Relaxed point defects in In2SeS (R3m)

Each is one defect in a periodic cell, named by the atoms that it adds and removes. Nearby atoms may have rearranged, and its site needn't be the most stable one. Unless it was free, the lattice is the bulk crystal's, which may come from another functional.

One Se vacancy (In24S12Se11, charge -1, atomic moments summing to 0.6 μB), relaxed in r2SCAN+rVV10:
47
Lattice="-7.8901 2.2777 -8.2716 -1.9725 -7.9718 -8.2716 -9.8626 1.1388 8.2716" pbc="T T T"
In -9.671 -5.368 -13.692
Se -11.872 -4.529 -12.422
S -3.967 -6.813 -9.396
S -13.798 -3.399 -9.386
S -9.854 -3.432 -9.356
S -5.949 -3.449 -9.383
S -7.895 -0.014 -9.423
In -9.845 -1.127 -8.261
In -5.933 -1.15 -8.289
In -15.794 -4.57 -8.25
In -11.852 -4.553 -8.238
In -7.894 -4.564 -8.193
In -3.957 -4.56 -8.229
In -13.811 -1.135 -8.232
In -7.889 2.275 -8.236
In -11.819 -4.549 -5.452
In -5.914 -1.067 -5.5
In -9.808 -1.04 -5.468
In -11.827 2.287 -5.475
In -7.877 -4.556 -5.411
In -3.947 -4.528 -5.438
In -15.951 -4.262 -5.435
In -17.74 -1.759 -5.389
In -13.793 -1.14 -5.437
Se -7.916 -6.869 -4.158
Se -1.871 -3.526 -4.213
Se -9.841 -3.35 -4.17
Se -5.911 -3.338 -4.152
Se -15.872 -0.144 -4.195
Se -11.819 0.021 -4.151
Se -7.828 0.186 -4.22
Se -3.972 0.151 -4.236
Se -13.777 -3.42 -4.148
S -9.868 -5.729 -1.187
S -11.824 -2.301 -1.058
S -7.923 -2.292 -1.069
S -3.944 -2.274 -1.112
S -13.808 1.099 -1.133
S -9.876 1.128 -1.069
S -5.947 1.148 -1.085
In -3.94 0.009 0.009
In -9.869 -3.516 0.105
In -11.857 -0.022 0.055
In -7.905 -0.023 0.059
In -7.932 -0.096 2.846
In -11.841 -0.023 2.844
Se -9.866 1.137 4.125

One S vacancy (In24S11Se12, charge +2), relaxed in r2SCAN+rVV10:
47
Lattice="-7.8901 2.2777 -8.2716 -1.9725 -7.9718 -8.2716 -9.8626 1.1388 8.2716" pbc="T T T"
In -9.843 -5.682 -13.587
Se -11.869 -4.547 -12.422
Se -7.888 -4.557 -12.286
S -9.86 -3.394 -9.423
S -5.905 -3.4 -9.41
S -3.861 -6.82 -9.349
S -13.894 -3.423 -9.322
S -7.856 0.109 -9.324
In -11.835 -4.551 -8.299
In -7.888 -4.551 -8.288
In -9.868 -1.111 -8.29
In -5.931 -1.142 -8.25
In -19.624 -4.464 -8.157
In -15.927 -4.46 -8.191
In -3.954 -4.541 -8.243
In -11.814 -4.563 -5.507
In -7.889 -4.569 -5.492
In -9.887 -1.16 -5.49
In -5.935 -1.193 -5.459
In -13.771 -1.115 -5.488
In -11.835 2.259 -5.49
In -3.984 -4.542 -5.449
In -15.811 -4.541 -5.338
In -17.749 -1.168 -5.332
Se -7.886 -6.843 -4.187
Se -13.778 -3.405 -4.196
Se -9.862 -3.434 -4.184
Se -1.991 -3.403 -4.16
Se -15.75 0.021 -4.18
Se -11.821 0.001 -4.154
Se -7.906 -0.042 -4.166
Se -3.946 -0.033 -4.187
Se -5.954 -3.44 -4.125
S -3.949 -2.268 -1.17
S -9.857 1.143 -1.153
S -7.971 -2.348 -1.07
S -5.896 1.135 -1.147
S -11.778 -2.338 -1.034
S -13.844 1.221 -1.036
In -5.915 -3.394 -0.015
In -11.812 0.013 -0.013
In -7.885 -0.007 -0.033
In -3.914 -0.007 -0.017
In -9.866 -3.603 0.09
In -11.811 0.002 2.788
In -7.877 0.014 2.763
Se -9.844 1.143 4.085

One S vacancy (In24S11Se12, charge -2), relaxed in r2SCAN+rVV10:
47
Lattice="-7.8901 2.2777 -8.2716 -1.9725 -7.9718 -8.2716 -9.8626 1.1388 8.2716" pbc="T T T"
In -9.882 -5.722 -13.922
Se -7.884 -4.68 -12.456
Se -11.798 -4.555 -12.405
S -4.213 -6.729 -9.385
S -13.598 -3.365 -9.398
S -9.805 -3.357 -9.321
S -5.923 -3.294 -9.335
S -7.904 0.154 -9.317
In -15.82 -4.18 -8.377
In -13.79 -1.123 -8.251
In -11.759 -4.551 -8.198
In -7.851 -4.524 -8.235
In -9.815 -1.059 -8.19
In -17.749 -1.339 -5.657
In -15.715 -4.623 -5.545
In -3.944 -4.567 -5.461
In -13.799 -1.172 -5.457
In -11.848 -4.566 -5.412
In -7.873 -4.571 -5.441
In -9.851 -1.142 -5.391
In -5.918 -1.114 -5.422
In -11.82 2.274 -5.369
Se -1.891 -3.492 -4.23
Se -15.847 -0.089 -4.223
Se -7.94 -6.848 -4.115
Se -9.847 -3.454 -4.106
Se -13.795 -3.42 -4.1
Se -5.913 -3.415 -4.132
Se -11.854 -0.023 -4.092
Se -7.896 0.013 -4.123
Se -3.922 -0.05 -4.101
S -3.916 -2.226 -1.052
S -9.881 1.153 -1.078
S -7.941 -2.364 -1.042
S -11.764 -2.332 -1.022
S -6.008 1.141 -1.034
S -13.831 1.298 -1.045
In -11.766 -6.416 -0.264
In -9.819 -4.17 -0.188
In -13.808 -3.349 0.02
In -7.966 -0.085 0.038
In -11.875 0 0.009
In -4.025 0.028 0.119
In -15.794 0.15 0.057
In -7.93 -0.052 2.827
In -11.849 -0.038 2.81
Se -9.877 1.121 4.163

One S vacancy (In24S11Se12, charge -1, atomic moments summing to 0.6 μB), relaxed in r2SCAN+rVV10:
47
Lattice="-7.8901 2.2777 -8.2716 -1.9725 -7.9718 -8.2716 -9.8626 1.1388 8.2716" pbc="T T T"
In -9.837 -5.677 -13.789
Se -7.883 -4.605 -12.366
Se -11.814 -4.542 -12.416
S -4.065 -6.782 -9.364
S -13.719 -3.395 -9.379
S -9.835 -3.371 -9.35
S -5.927 -3.347 -9.361
S -7.886 0.147 -9.303
In -3.954 -4.515 -8.252
In -15.894 -4.284 -8.328
In -13.802 -1.129 -8.261
In -11.799 -4.558 -8.237
In -7.878 -4.54 -8.244
In -9.835 -1.079 -8.214
In -17.744 -1.262 -5.569
In -15.787 -4.565 -5.492
In -11.836 -4.569 -5.451
In -7.875 -4.564 -5.451
In -3.948 -4.545 -5.463
In -13.802 -1.146 -5.469
In -9.859 -1.144 -5.417
In -5.912 -1.136 -5.449
In -11.822 2.275 -5.408
Se -1.92 -3.452 -4.205
Se -13.801 -3.421 -4.153
Se -15.817 -0.048 -4.191
Se -7.923 -6.842 -4.137
Se -9.856 -3.449 -4.128
Se -5.917 -3.413 -4.132
Se -11.846 -0.014 -4.115
Se -7.885 0.009 -4.149
Se -3.927 -0.019 -4.148
S -7.959 -2.38 -1.071
S -3.931 -2.249 -1.086
S -9.869 1.137 -1.109
S -5.971 1.127 -1.06
S -13.831 1.262 -1.056
S -11.762 -2.353 -1.03
In -11.71 -6.523 -0.094
In -9.848 -3.987 -0.109
In -7.945 -0.081 0.022
In -11.848 -0.006 0.005
In -15.788 0.085 0.037
In -3.981 0.011 0.074
In -11.83 -0.017 2.8
In -7.912 -0.036 2.811
Se -9.86 1.131 4.14
